Relaxed structures from a DFT study of Li on Be's site in BeO (P63mc)

They can include metastable forms and reference structures, such as a clean host or a free molecule. Learned potentials proposed many of the starting structures, and made any amorphous part.

A periodic cell (149 Be, 1 Li and 150 O atoms, net moment 1 μB), relaxed in DD-r2SCAN (33.8% exact exchange):
300
Lattice="13.3467 0 0 -6.6734 11.5586 0 0 0 12.998" pbc="T T T"
Be -0.001 1.541 0.001
Be 2.666 1.54 0.002
Be 5.337 1.527 0.01
Be 8.008 1.527 0.01
Be 10.68 1.54 0.002
Be -1.332 3.854 0.002
Be 1.331 3.854 0.002
Be 3.991 3.859 0.01
Be 6.673 3.853 0.023
Be 9.355 3.859 0.01
Be -2.666 6.167 0.001
Be -0.001 6.166 0.001
Be 2.665 6.167 0.001
Be 5.326 6.173 0.01
Be 8.019 6.173 0.01
Be -4.002 8.478 0.002
Be -1.335 8.476 0.001
Be 1.333 8.476 0.001
Be 4.001 8.478 0.002
Be 6.673 8.48 0.002
Be -5.34 10.788 0.001
Be -2.671 10.785 0.002
Be -0.001 10.783 0.001
Be 2.669 10.785 0.002
Be 5.339 10.788 0.001
O -0.001 1.541 1.637
O 2.668 1.541 1.636
O 5.338 1.542 1.639
O 8.007 1.542 1.639
O 10.677 1.541 1.636
O -1.335 3.853 1.636
O 1.334 3.853 1.636
O 4.004 3.853 1.639
O 6.673 3.853 1.64
O 9.341 3.853 1.639
O -2.67 6.165 1.636
O -0.001 6.165 1.636
O 2.668 6.165 1.636
O 5.339 6.164 1.639
O 8.007 6.164 1.639
O -4.004 8.476 1.636
O -1.335 8.476 1.636
O 1.334 8.476 1.636
O 4.003 8.476 1.636
O 6.673 8.477 1.636
O -5.34 10.788 1.637
O -2.67 10.788 1.636
O -0.001 10.788 1.636
O 2.668 10.788 1.636
O 5.338 10.788 1.637
Be 1.333 0.77 2.168
Be 4.001 0.769 2.169
Be 6.673 0.768 2.171
Be 9.345 0.769 2.169
Be 12.012 0.77 2.168
Be -0.001 3.082 2.167
Be 2.666 3.081 2.169
Be 5.337 3.082 2.179
Be 8.008 3.082 2.179
Be 10.679 3.081 2.169
Be -1.335 5.395 2.167
Be 1.333 5.395 2.167
Be 4.001 5.395 2.171
Be 6.673 5.395 2.179
Be 9.344 5.395 2.171
Be -2.669 7.706 2.167
Be -0.001 7.706 2.167
Be 2.668 7.706 2.167
Be 5.338 7.709 2.169
Be 8.007 7.709 2.169
Be -4.005 10.018 2.167
Be -1.335 10.017 2.167
Be 1.334 10.017 2.167
Be 4.004 10.018 2.167
Be 6.673 10.018 2.168
O 1.334 0.77 3.802
O 4.002 0.77 3.801
O 6.673 0.768 3.8
O 9.344 0.77 3.801
O 12.012 0.77 3.802
O -0.001 3.082 3.801
O 2.667 3.081 3.801
O 5.341 3.084 3.812
O 8.005 3.084 3.812
O 10.678 3.081 3.801
O -1.335 5.395 3.802
O 1.333 5.395 3.802
O 4.001 5.395 3.8
O 6.673 5.391 3.812
O 9.344 5.395 3.8
O -2.669 7.706 3.802
O -0.001 7.706 3.802
O 2.668 7.706 3.802
O 5.338 7.708 3.801
O 8.007 7.708 3.801
O -4.005 10.018 3.801
O -1.335 10.017 3.802
O 1.334 10.017 3.802
O 4.004 10.018 3.801
O 6.673 10.018 3.802
Be -0.001 1.541 4.333
Be 2.668 1.541 4.334
Be 5.338 1.538 4.335
Be 8.008 1.538 4.335
Be 10.677 1.541 4.334
Be -1.334 3.853 4.332
Be 1.333 3.853 4.332
Be 4 3.854 4.335
Be 9.345 3.854 4.335
Be -2.669 6.165 4.334
Be -0.001 6.165 4.333
Be 2.668 6.165 4.334
Be 5.335 6.167 4.335
Be 8.01 6.167 4.335
Be -4.004 8.477 4.332
Be -1.335 8.476 4.333
Be 1.334 8.476 4.333
Be 4.003 8.477 4.332
Be 6.673 8.477 4.334
Be -5.339 10.788 4.333
Be -2.67 10.787 4.332
Be -0.001 10.787 4.334
Be 2.669 10.787 4.332
Be 5.338 10.788 4.333
Be 6.673 3.853 4.367
O -0.001 1.541 5.968
O 2.667 1.54 5.969
O 5.335 1.527 5.96
O 8.01 1.527 5.96
O 10.678 1.54 5.969
O -1.331 3.855 5.965
O 1.329 3.855 5.965
O 3.99 3.857 5.96
O 6.673 3.853 6.018
O 9.356 3.857 5.96
O -2.666 6.167 5.968
O -0.001 6.166 5.968
O 2.665 6.167 5.968
O 5.327 6.174 5.96
O 8.018 6.174 5.96
O -4.001 8.479 5.965
O -1.334 8.476 5.968
O 1.333 8.476 5.968
O 4 8.479 5.965
O 6.673 8.478 5.969
O -5.339 10.788 5.968
O -2.671 10.783 5.965
O -0.001 10.784 5.968
O 2.669 10.783 5.965
O 5.338 10.788 5.968
Be 1.333 0.77 6.498
Be 4 0.764 6.499
Be 6.673 0.77 6.498
Be 9.345 0.764 6.499
Be 12.012 0.77 6.498
Be -0.001 3.083 6.498
Be 2.661 3.083 6.499
Be 5.307 3.064 6.515
Be 8.038 3.064 6.515
Be 10.684 3.083 6.499
Be -1.334 5.395 6.498
Be 1.333 5.395 6.498
Be 4.003 5.395 6.498
Be 6.673 5.43 6.515
Be 9.343 5.395 6.498
Be -2.669 7.706 6.498
Be -0.001 7.706 6.497
Be 2.667 7.706 6.498
Be 5.333 7.712 6.499
Be 8.012 7.712 6.499
Be -4.004 10.017 6.498
Be -1.335 10.016 6.498
Be 1.334 10.016 6.498
Be 4.003 10.017 6.498
Be 6.673 10.019 6.498
O 3.983 0.74 8.135
O 9.362 0.74 8.135
O 1.329 0.768 8.135
O 6.673 0.768 8.135
O 12.017 0.768 8.135
O 5.195 3 8.107
O 8.15 3 8.107
O -0.001 3.083 8.135
O 2.632 3.081 8.135
O 10.714 3.081 8.135
O -1.332 5.396 8.136
O 1.331 5.396 8.136
O 4.001 5.395 8.135
O 9.344 5.395 8.135
O 6.673 5.559 8.107
O -2.667 7.707 8.136
O -0.001 7.706 8.135
O 2.665 7.707 8.136
O 5.321 7.739 8.135
O 8.024 7.739 8.135
O -4.005 10.018 8.135
O -1.335 10.014 8.136
O 1.333 10.014 8.136
O 4.003 10.018 8.135
O 6.673 10.024 8.135
Li 6.673 3.853 8.415
Be 5.313 1.532 8.646
Be 8.032 1.532 8.646
Be 3.983 3.836 8.646
Be 9.363 3.836 8.646
Be 5.342 6.191 8.646
Be 8.003 6.191 8.646
Be -0.001 1.541 8.662
Be 2.662 1.538 8.658
Be 10.683 1.538 8.658
Be -1.325 3.854 8.663
Be 1.324 3.854 8.663
Be -2.671 6.164 8.66
Be -0.001 6.167 8.663
Be 2.67 6.164 8.66
Be -3.999 8.485 8.663
Be -1.334 8.475 8.663
Be 1.332 8.475 8.663
Be 3.997 8.485 8.663
Be 6.673 8.484 8.658
Be -5.339 10.788 8.662
Be -2.674 10.779 8.663
Be -0.001 10.789 8.66
Be 2.673 10.779 8.663
Be 5.338 10.788 8.662
O -0.001 1.542 10.303
O 2.667 1.54 10.303
O 5.331 1.533 10.307
O 8.014 1.533 10.307
O 10.679 1.54 10.303
O -1.33 3.855 10.305
O 1.329 3.855 10.305
O 3.993 3.851 10.307
O 9.353 3.851 10.307
O -2.67 6.165 10.303
O -0.001 6.166 10.303
O 2.668 6.165 10.303
O 5.335 6.175 10.307
O 8.011 6.175 10.307
O -4 8.48 10.305
O -1.334 8.476 10.303
O 1.333 8.476 10.303
O 3.999 8.48 10.305
O 6.673 8.479 10.303
O -5.339 10.788 10.303
O -2.671 10.782 10.305
O -0.001 10.788 10.303
O 2.669 10.782 10.305
O 5.338 10.788 10.303
O 6.673 3.853 10.535
Be 1.332 0.769 10.83
Be 3.993 0.756 10.83
Be 6.673 0.764 10.83
Be 9.352 0.756 10.83
Be 12.014 0.769 10.83
Be -0.001 3.082 10.833
Be 2.65 3.081 10.83
Be 10.695 3.081 10.83
Be -1.333 5.396 10.831
Be 1.332 5.396 10.831
Be 3.997 5.398 10.83
Be 9.348 5.398 10.83
Be -2.667 7.707 10.831
Be -0.001 7.706 10.831
Be 2.666 7.707 10.831
Be 5.33 7.722 10.83
Be 8.015 7.722 10.83
Be -4.005 10.018 10.833
Be -1.335 10.015 10.831
Be 1.333 10.015 10.831
Be 4.003 10.018 10.833
Be 6.673 10.02 10.83
Be 5.234 3.023 10.857
Be 8.111 3.023 10.857
Be 6.673 5.514 10.857
O 1.334 0.77 12.469
O 4.003 0.769 12.47
O 6.673 0.77 12.471
O 9.343 0.769 12.47
O 12.012 0.77 12.469
O -0.001 3.082 12.47
O 2.667 3.082 12.47
O 5.334 3.08 12.473
O 8.011 3.08 12.473
O 10.678 3.082 12.47
O -1.335 5.394 12.469
O 1.334 5.394 12.469
O 4.003 5.394 12.471
O 6.673 5.398 12.473
O 9.342 5.394 12.471
O -2.67 7.706 12.469
O -0.001 7.706 12.469
O 2.668 7.706 12.469
O 5.337 7.707 12.47
O 8.008 7.707 12.47
O -4.005 10.018 12.47
O -1.335 10.017 12.469
O 1.334 10.017 12.469
O 4.004 10.018 12.47
O 6.673 10.018 12.469

A periodic cell (149 Be, 1 Li and 150 O atoms, charge -1), relaxed in DD-r2SCAN (33.8% exact exchange):
300
Lattice="13.3467 0 0 -6.6734 11.5586 0 0 0 12.998" pbc="T T T"
Be -0.001 1.541 -0.001
Be 5.335 1.542 0.005
Be 8.009 1.542 0.005
Be -1.337 3.852 -0.001
Be 1.334 3.852 -0.001
Be 4.002 3.851 0.005
Be 9.342 3.851 0.005
Be -0.001 6.164 -0.001
Be 5.339 6.166 0.005
Be 8.005 6.166 0.005
Be -4.006 8.476 -0.001
Be -1.336 8.477 -0.001
Be 1.334 8.477 -0.001
Be 4.004 8.476 -0.001
Be -5.34 10.788 -0.001
Be -2.671 10.789 -0.001
Be 2.668 10.789 -0.001
Be 5.338 10.788 -0.001
O -0.001 1.541 1.637
O 2.667 1.541 1.637
O 5.336 1.537 1.644
O 8.008 1.537 1.644
O 10.677 1.541 1.637
O -1.335 3.854 1.637
O 1.332 3.854 1.637
O 3.999 3.854 1.644
O 6.672 3.853 1.642
O 9.345 3.854 1.644
O -2.668 6.166 1.637
O -0.001 6.165 1.637
O 2.666 6.166 1.636
O 5.334 6.168 1.644
O 8.01 6.168 1.644
O -4.004 8.478 1.637
O -1.336 8.476 1.637
O 1.333 8.476 1.637
O 4.002 8.478 1.637
O 6.672 8.478 1.637
O -5.34 10.788 1.637
O -2.671 10.787 1.637
O -0.001 10.786 1.637
O 2.668 10.787 1.637
O 5.338 10.789 1.637
Be 1.334 0.771 2.167
Be 4.003 0.771 2.168
Be 6.672 0.77 2.168
Be 9.341 0.771 2.168
Be 12.01 0.771 2.167
Be -0.001 3.083 2.166
Be 2.668 3.083 2.168
Be 5.34 3.084 2.17
Be 8.004 3.084 2.17
Be 10.676 3.083 2.168
Be -1.336 5.394 2.166
Be 1.334 5.394 2.166
Be 4.002 5.395 2.168
Be 6.672 5.391 2.17
Be 9.342 5.395 2.168
Be -2.671 7.706 2.166
Be -0.001 7.706 2.166
Be 2.668 7.706 2.166
Be 5.337 7.706 2.168
Be 8.007 7.706 2.168
Be -4.005 10.017 2.166
Be -1.336 10.018 2.166
Be 1.333 10.018 2.166
Be 4.002 10.018 2.166
Be 6.672 10.017 2.167
O 1.332 0.77 3.803
O 3.999 0.768 3.801
O 6.672 0.766 3.799
O 9.345 0.769 3.801
O 12.012 0.77 3.803
O -0.001 3.082 3.802
O 2.664 3.081 3.801
O 5.338 3.082 3.806
O 8.007 3.083 3.806
O 10.68 3.081 3.801
O -1.335 5.395 3.802
O 1.332 5.395 3.802
O 3.999 5.396 3.799
O 6.672 5.394 3.806
O 9.345 5.396 3.799
O -2.67 7.707 3.802
O -0.001 7.706 3.803
O 2.667 7.707 3.802
O 5.337 7.71 3.801
O 8.007 7.71 3.801
O -4.006 10.018 3.802
O -1.336 10.017 3.802
O 1.334 10.017 3.802
O 4.003 10.018 3.802
O 6.672 10.019 3.803
Be -0.001 1.542 4.334
Be 2.669 1.542 4.336
Be 5.338 1.54 4.334
Be 8.006 1.54 4.334
Be 10.675 1.542 4.336
Be -1.336 3.853 4.334
Be 1.334 3.853 4.334
Be 4.002 3.854 4.334
Be 9.342 3.854 4.334
Be -2.672 6.164 4.335
Be -0.001 6.164 4.334
Be 2.669 6.164 4.335
Be 5.336 6.165 4.334
Be 8.008 6.165 4.334
Be -4.006 8.477 4.334
Be -1.336 8.477 4.334
Be 1.334 8.477 4.334
Be 4.003 8.477 4.334
Be 6.672 8.476 4.335
Be -5.34 10.788 4.334
Be -2.671 10.789 4.334
Be -0.001 10.789 4.335
Be 2.668 10.789 4.334
Be 5.337 10.788 4.334
Be 6.672 3.853 4.358
O -0.001 1.542 5.969
O 2.667 1.541 5.969
O 5.335 1.526 5.954
O 8.009 1.526 5.954
O 10.677 1.541 5.969
O -1.332 3.855 5.966
O 1.329 3.855 5.967
O 3.989 3.859 5.955
O 6.672 3.853 5.99
O 9.355 3.859 5.954
O -2.666 6.168 5.968
O -0.001 6.166 5.969
O 2.663 6.168 5.968
O 5.325 6.174 5.954
O 8.019 6.174 5.954
O -4.002 8.479 5.966
O -1.335 8.476 5.969
O 1.332 8.476 5.969
O 3.999 8.479 5.966
O 6.672 8.478 5.969
O -5.34 10.788 5.969
O -2.671 10.783 5.966
O -0.001 10.783 5.968
O 2.669 10.784 5.966
O 5.337 10.788 5.969
Be 1.334 0.771 6.501
Be 4.005 0.769 6.503
Be 6.672 0.775 6.5
Be 9.339 0.769 6.503
Be 12.01 0.771 6.501
Be -0.001 3.084 6.501
Be 2.668 3.086 6.503
Be 5.321 3.073 6.521
Be 8.023 3.073 6.521
Be 10.676 3.086 6.503
Be -1.337 5.395 6.5
Be 1.334 5.394 6.5
Be 4.006 5.392 6.5
Be 6.672 5.413 6.521
Be 9.338 5.392 6.5
Be -2.671 7.705 6.5
Be -0.001 7.706 6.499
Be 2.668 7.705 6.5
Be 5.334 7.705 6.503
Be 8.01 7.705 6.503
Be -4.004 10.017 6.501
Be -1.335 10.018 6.5
Be 1.333 10.018 6.5
Be 4.001 10.017 6.501
Be 6.672 10.016 6.501
O 3.984 0.741 8.136
O 9.36 0.741 8.136
O 1.328 0.768 8.136
O 6.672 0.767 8.132
O 12.016 0.768 8.136
O 5.201 3.004 8.087
O 8.143 3.004 8.087
O -0.001 3.083 8.137
O 2.633 3.081 8.136
O 10.711 3.081 8.136
O -1.333 5.397 8.136
O 1.33 5.396 8.136
O 4 5.396 8.132
O 9.344 5.396 8.132
O 6.672 5.551 8.087
O -2.667 7.707 8.136
O -0.001 7.706 8.136
O 2.664 7.707 8.136
O 5.321 7.737 8.136
O 8.023 7.737 8.136
O -4.005 10.017 8.136
O -1.335 10.014 8.136
O 1.333 10.014 8.136
O 4.002 10.017 8.137
O 6.672 10.023 8.136
Li 6.672 3.853 8.648
Be -0.001 1.542 8.664
Be 2.667 1.541 8.661
Be 10.677 1.541 8.661
Be 5.32 1.551 8.654
Be 8.024 1.551 8.654
Be 4.002 3.834 8.654
Be 9.342 3.834 8.654
Be -1.331 3.853 8.666
Be 1.328 3.853 8.666
Be -2.678 6.16 8.663
Be -0.001 6.165 8.665
Be 2.675 6.16 8.663
Be 5.354 6.175 8.654
Be 7.99 6.175 8.654
Be -4.003 8.481 8.666
Be -1.336 8.476 8.665
Be 1.333 8.476 8.665
Be 4 8.481 8.666
Be 6.672 8.477 8.661
Be -5.339 10.788 8.664
Be -2.673 10.784 8.666
Be -0.001 10.797 8.663
Be 2.671 10.784 8.666
Be 5.337 10.788 8.664
O -0.001 1.542 10.304
O 2.667 1.541 10.303
O 5.335 1.537 10.307
O 8.009 1.537 10.307
O 10.678 1.541 10.303
O -1.333 3.855 10.306
O 1.33 3.855 10.306
O 3.998 3.853 10.307
O 9.346 3.853 10.307
O -2.669 6.165 10.303
O -0.001 6.166 10.304
O 2.667 6.165 10.303
O 5.335 6.169 10.307
O 8.009 6.169 10.307
O -4.002 8.478 10.306
O -1.335 8.476 10.304
O 1.332 8.476 10.304
O 4 8.478 10.306
O 6.672 8.478 10.303
O -5.34 10.788 10.304
O -2.671 10.785 10.306
O -0.001 10.787 10.303
O 2.668 10.785 10.306
O 5.337 10.788 10.304
O 6.672 3.853 10.454
Be 1.335 0.772 10.83
Be 4.008 0.775 10.829
Be 6.672 0.78 10.825
Be 9.336 0.775 10.829
Be 12.009 0.772 10.83
Be -0.001 3.084 10.832
Be 2.674 3.085 10.829
Be 5.354 3.092 10.84
Be 7.99 3.092 10.84
Be 10.67 3.085 10.829
Be -1.338 5.394 10.83
Be 1.335 5.394 10.83
Be 4.011 5.389 10.825
Be 6.672 5.375 10.84
Be 9.333 5.389 10.825
Be -2.672 7.704 10.83
Be -0.001 7.706 10.831
Be 2.669 7.704 10.83
Be 5.338 7.7 10.829
Be 8.006 7.7 10.829
Be -4.004 10.017 10.832
Be -1.335 10.019 10.83
Be 1.332 10.019 10.83
Be 4.002 10.017 10.832
Be 6.672 10.016 10.83
O 1.332 0.77 12.469
O 4 0.767 12.472
O 6.672 0.77 12.473
O 9.344 0.767 12.472
O 12.012 0.77 12.469
O -0.001 3.082 12.471
O 2.664 3.082 12.472
O 5.322 3.074 12.498
O 8.022 3.074 12.498
O 10.68 3.082 12.472
O -1.335 5.395 12.47
O 1.333 5.395 12.47
O 4.002 5.394 12.473
O 6.672 5.412 12.498
O 9.342 5.394 12.473
O -2.67 7.706 12.47
O -0.001 7.706 12.47
O 2.667 7.706 12.47
O 5.336 7.71 12.472
O 8.008 7.71 12.472
O -4.006 10.018 12.471
O -1.336 10.017 12.47
O 1.333 10.017 12.47
O 4.003 10.018 12.471
O 6.672 10.019 12.469
Be 2.669 1.542 12.996
Be 10.675 1.542 12.997
Be 6.672 3.853 12.986
Be -2.673 6.163 12.996
Be 2.671 6.163 12.996
Be 6.672 8.476 12.996
Be -0.001 10.791 12.996

The perfect supercell (150 Be and 150 O atoms), relaxed in r2SCAN:
300
Lattice="13.4541 0 0 -6.727 11.6516 0 0 0 13.1118" pbc="T T T"
Be -0.001 1.554 0.001
Be 2.69 1.554 0.001
Be 5.381 1.554 0.001
Be 8.072 1.554 0.001
Be 10.763 1.554 0.001
Be -1.346 3.884 0.001
Be 1.345 3.884 0.001
Be 4.036 3.884 0.001
Be 6.726 3.884 0.001
Be 9.417 3.884 0.001
Be -2.692 6.214 0.001
Be -0.001 6.214 0.001
Be 2.69 6.214 0.001
Be 5.381 6.214 0.001
Be 8.072 6.214 0.001
Be -4.037 8.545 0.001
Be -1.346 8.545 0.001
Be 1.345 8.545 0.001
Be 4.036 8.545 0.001
Be 6.726 8.545 0.001
Be -5.382 10.875 0.001
Be -2.691 10.875 0.001
Be -0.001 10.875 0.001
Be 2.69 10.875 0.001
Be 5.381 10.875 0.001
O -0.001 1.554 1.652
O 2.69 1.554 1.652
O 5.381 1.554 1.652
O 8.072 1.554 1.652
O 10.763 1.554 1.652
O -1.346 3.884 1.651
O 1.345 3.884 1.652
O 4.036 3.884 1.652
O 6.726 3.884 1.652
O 9.417 3.884 1.652
O -2.692 6.214 1.651
O -0.001 6.214 1.652
O 2.69 6.214 1.652
O 5.381 6.214 1.652
O 8.072 6.214 1.652
O -4.037 8.545 1.651
O -1.346 8.545 1.652
O 1.345 8.545 1.652
O 4.036 8.545 1.652
O 6.726 8.545 1.652
O -5.382 10.875 1.652
O -2.691 10.875 1.651
O -0.001 10.875 1.652
O 2.69 10.875 1.652
O 5.381 10.875 1.652
Be 1.345 0.777 2.186
Be 4.036 0.777 2.186
Be 6.726 0.777 2.186
Be 9.417 0.777 2.186
Be 12.108 0.777 2.186
Be -0.001 3.107 2.186
Be 2.69 3.107 2.186
Be 5.381 3.107 2.186
Be 8.072 3.107 2.186
Be 10.763 3.107 2.186
Be -1.346 5.437 2.186
Be 1.345 5.438 2.186
Be 4.036 5.437 2.186
Be 6.726 5.437 2.186
Be 9.417 5.437 2.186
Be -2.691 7.768 2.186
Be -0.001 7.768 2.186
Be 2.69 7.768 2.186
Be 5.381 7.768 2.186
Be 8.072 7.768 2.186
Be -4.037 10.098 2.186
Be -1.346 10.098 2.186
Be 1.345 10.098 2.186
Be 4.036 10.098 2.186
Be 6.726 10.098 2.186
O 1.345 0.777 3.837
O 4.036 0.777 3.837
O 6.726 0.777 3.837
O 9.417 0.777 3.837
O 12.108 0.777 3.837
O -0.001 3.107 3.837
O 2.69 3.107 3.837
O 5.381 3.107 3.837
O 8.072 3.107 3.837
O 10.763 3.107 3.837
O -1.346 5.438 3.837
O 1.345 5.438 3.837
O 4.036 5.438 3.837
O 6.726 5.437 3.837
O 9.417 5.437 3.837
O -2.691 7.768 3.837
O -0.001 7.768 3.837
O 2.69 7.768 3.837
O 5.381 7.768 3.837
O 8.072 7.768 3.837
O -4.037 10.098 3.837
O -1.346 10.098 3.837
O 1.345 10.098 3.837
O 4.036 10.098 3.837
O 6.726 10.098 3.837
Be -0.001 1.554 4.371
Be 2.69 1.554 4.371
Be 5.381 1.554 4.371
Be 8.072 1.554 4.371
Be 10.763 1.554 4.371
Be -1.346 3.884 4.371
Be 1.345 3.884 4.371
Be 4.036 3.884 4.371
Be 6.726 3.884 4.371
Be 9.417 3.884 4.371
Be -2.692 6.214 4.371
Be -0.001 6.214 4.371
Be 2.69 6.214 4.371
Be 5.381 6.214 4.371
Be 8.072 6.214 4.371
Be -4.037 8.545 4.371
Be -1.346 8.545 4.371
Be 1.345 8.545 4.371
Be 4.036 8.545 4.371
Be 6.726 8.545 4.371
Be -5.382 10.875 4.371
Be -2.691 10.875 4.371
Be -0.001 10.875 4.371
Be 2.69 10.875 4.371
Be 5.381 10.875 4.371
O -0.001 1.554 6.022
O 2.69 1.554 6.022
O 5.381 1.554 6.022
O 8.072 1.554 6.022
O 10.763 1.554 6.022
O -1.346 3.884 6.022
O 1.345 3.884 6.022
O 4.036 3.884 6.022
O 6.726 3.884 6.022
O 9.417 3.884 6.022
O -2.691 6.214 6.022
O -0.001 6.214 6.022
O 2.69 6.214 6.022
O 5.381 6.214 6.022
O 8.072 6.214 6.022
O -4.037 8.545 6.022
O -1.346 8.545 6.022
O 1.345 8.545 6.022
O 4.036 8.545 6.022
O 6.726 8.545 6.022
O -5.382 10.875 6.022
O -2.691 10.875 6.022
O -0.001 10.875 6.022
O 2.69 10.875 6.022
O 5.381 10.875 6.022
Be 1.345 0.777 6.556
Be 4.036 0.777 6.557
Be 6.726 0.777 6.557
Be 9.417 0.777 6.557
Be 12.108 0.777 6.556
Be -0.001 3.107 6.556
Be 2.69 3.107 6.556
Be 5.381 3.107 6.557
Be 8.072 3.107 6.557
Be 10.763 3.107 6.556
Be -1.346 5.437 6.556
Be 1.345 5.438 6.556
Be 4.036 5.437 6.556
Be 6.726 5.438 6.557
Be 9.417 5.438 6.557
Be -2.692 7.768 6.557
Be -0.001 7.768 6.556
Be 2.69 7.768 6.556
Be 5.381 7.768 6.557
Be 8.072 7.768 6.557
Be -4.037 10.098 6.556
Be -1.346 10.098 6.557
Be 1.345 10.098 6.557
Be 4.036 10.098 6.556
Be 6.726 10.098 6.557
O 1.345 0.777 8.207
O 4.036 0.777 8.207
O 6.726 0.777 8.207
O 9.417 0.777 8.207
O 12.108 0.777 8.207
O -0.001 3.107 8.207
O 2.69 3.107 8.207
O 5.381 3.107 8.207
O 8.072 3.107 8.207
O 10.763 3.107 8.207
O -1.346 5.437 8.207
O 1.345 5.438 8.207
O 4.036 5.438 8.207
O 6.726 5.437 8.207
O 9.417 5.437 8.207
O -2.692 7.768 8.207
O -0.001 7.768 8.207
O 2.69 7.768 8.207
O 5.381 7.768 8.207
O 8.072 7.768 8.207
O -4.037 10.098 8.207
O -1.346 10.098 8.207
O 1.345 10.098 8.207
O 4.036 10.098 8.207
O 6.726 10.098 8.207
Be -0.001 1.554 8.742
Be 2.69 1.554 8.742
Be 5.381 1.554 8.742
Be 8.072 1.554 8.742
Be 10.763 1.554 8.742
Be -1.346 3.884 8.742
Be 1.345 3.884 8.742
Be 4.036 3.884 8.742
Be 6.726 3.884 8.742
Be 9.417 3.884 8.742
Be -2.692 6.214 8.742
Be -0.001 6.214 8.742
Be 2.69 6.214 8.742
Be 5.381 6.214 8.742
Be 8.072 6.214 8.742
Be -4.037 8.545 8.742
Be -1.346 8.545 8.742
Be 1.345 8.545 8.742
Be 4.036 8.545 8.742
Be 6.726 8.545 8.742
Be -5.382 10.875 8.742
Be -2.691 10.875 8.742
Be -0.001 10.875 8.742
Be 2.69 10.875 8.742
Be 5.381 10.875 8.742
O -0.001 1.554 10.393
O 2.69 1.554 10.393
O 5.381 1.554 10.393
O 8.072 1.554 10.393
O 10.763 1.554 10.393
O -1.346 3.884 10.393
O 1.345 3.884 10.393
O 4.036 3.884 10.393
O 6.726 3.884 10.393
O 9.417 3.884 10.393
O -2.692 6.214 10.393
O -0.001 6.214 10.393
O 2.69 6.214 10.393
O 5.381 6.214 10.393
O 8.072 6.214 10.393
O -4.037 8.545 10.393
O -1.346 8.545 10.393
O 1.345 8.545 10.393
O 4.036 8.545 10.393
O 6.726 8.545 10.393
O -5.382 10.875 10.393
O -2.691 10.875 10.393
O -0.001 10.875 10.393
O 2.69 10.875 10.393
O 5.381 10.875 10.393
Be 1.345 0.777 10.927
Be 4.036 0.777 10.927
Be 6.726 0.777 10.927
Be 9.417 0.777 10.927
Be 12.108 0.777 10.927
Be -0.001 3.107 10.927
Be 2.69 3.107 10.927
Be 5.381 3.107 10.927
Be 8.072 3.107 10.927
Be 10.763 3.107 10.927
Be -1.346 5.438 10.927
Be 1.345 5.437 10.927
Be 4.036 5.438 10.927
Be 6.726 5.438 10.927
Be 9.417 5.437 10.927
Be -2.692 7.768 10.927
Be -0.001 7.768 10.927
Be 2.69 7.768 10.927
Be 5.381 7.768 10.927
Be 8.072 7.768 10.927
Be -4.037 10.098 10.927
Be -1.346 10.098 10.927
Be 1.345 10.098 10.927
Be 4.036 10.098 10.927
Be 6.726 10.098 10.927
O 1.345 0.777 12.578
O 4.036 0.777 12.578
O 6.726 0.777 12.578
O 9.417 0.777 12.578
O 12.108 0.777 12.578
O -0.001 3.107 12.578
O 2.69 3.107 12.578
O 5.381 3.107 12.578
O 8.072 3.107 12.578
O 10.763 3.107 12.578
O -1.346 5.437 12.578
O 1.345 5.438 12.578
O 4.036 5.438 12.578
O 6.726 5.437 12.578
O 9.417 5.437 12.578
O -2.692 7.768 12.578
O -0.001 7.768 12.578
O 2.69 7.768 12.578
O 5.381 7.768 12.578
O 8.072 7.768 12.578
O -4.037 10.098 12.578
O -1.346 10.098 12.578
O 1.345 10.098 12.578
O 4.036 10.098 12.578
O 6.726 10.098 12.578
